Relaxed crystal structures

AgMnP2Se6 (C2), relaxed in r2SCAN+rVV10:
{"group": "C2", "cell": {"a": 6.338, "b": 11.036, "c": 7.017, "beta": 106.49}, "sites": [["Ag", "2a", 0, 0, 0], ["Mn", "2a", 0, 0.3328, 0], ["P", "4c", 0.0526, 0.6657, 0.1658], ["Se", "4c", 0.2268, 0.4947, 0.2577], ["Se", "4c", 0.2348, 0.3254, 0.7473], ["Se", "4c", 0.2489, 0.1791, 0.2547]]}

MnSe2 (P-3m1), relaxed in r2SCAN+rVV10:
{"group": "P-3m1", "cell": {"a": 3.577, "c": 5.638}, "sites": [["Mn", "1a", 0, 0, 0], ["Se", "2d", "1/3", "2/3", 0.2456]]}

AgMnSe2 (I-42d), relaxed in r2SCAN+rVV10:
{"group": "I-42d", "cell": {"a": 5.929, "c": 11.174}, "sites": [["Ag", "4a", 0, 0, 0], ["Mn", "4b", 0, 0, 0.5], ["Se", "8d", 0.2738, 0.25, 0.125]]}

AgMn3Se4 (I-42m), relaxed in r2SCAN+rVV10:
{"group": "I-42m", "cell": {"a": 5.841, "c": 11.664}, "sites": [["Ag", "2a", 0, 0, 0], ["Mn", "2b", 0, 0, 0.5], ["Mn", "4d", 0, 0.5, 0.25], ["Se", "8i", 0.2588, 0.2588, 0.1287]]}

Mn2PSe (C2), relaxed in r2SCAN+rVV10:
{"group": "C2", "cell": {"a": 7.897, "b": 11.114, "c": 5.409, "beta": 132.26}, "sites": [["Mn", "4c", 0.242, 0, 0.492], ["Mn", "4c", 0.2447, 0.249, 0.0299], ["P", "2a", 0, 0.1136, 0], ["P", "2b", 0, 0.8783, 0.5], ["Se", "2a", 0, 0.6306, 0], ["Se", "2b", 0, 0.3693, 0.5]]}

AgMn2Se3 (Cmc21), relaxed in r2SCAN+rVV10:
{"group": "Cmc2_1", "cell": {"a": 12.203, "b": 7.092, "c": 6.867}, "sites": [["Mn", "8b", 0.167, 0.3333, 0], ["Ag", "4a", 0, 0.1752, 0.5142], ["Se", "8b", 0.1729, 0.3414, 0.3638], ["Se", "4a", 0, 0.1731, 0.8899]]}

AgMn2Se3 (Cc), relaxed in r2SCAN+rVV10:
{"group": "Cc", "cell": {"a": 7.103, "b": 12.418, "c": 7.125, "beta": 109.08}, "sites": [["Ag", "4a", 0, 0.0844, 0], ["Mn", "4a", 0.007, 0.4173, -0.0025], ["Mn", "4a", 0.0011, 0.7487, -0.0025], ["Se", "4a", 0.3899, 0.0823, 0.1274], ["Se", "4a", 0.3712, 0.4092, 0.1143], ["Se", "4a", 0.3727, 0.7585, 0.1272]]}
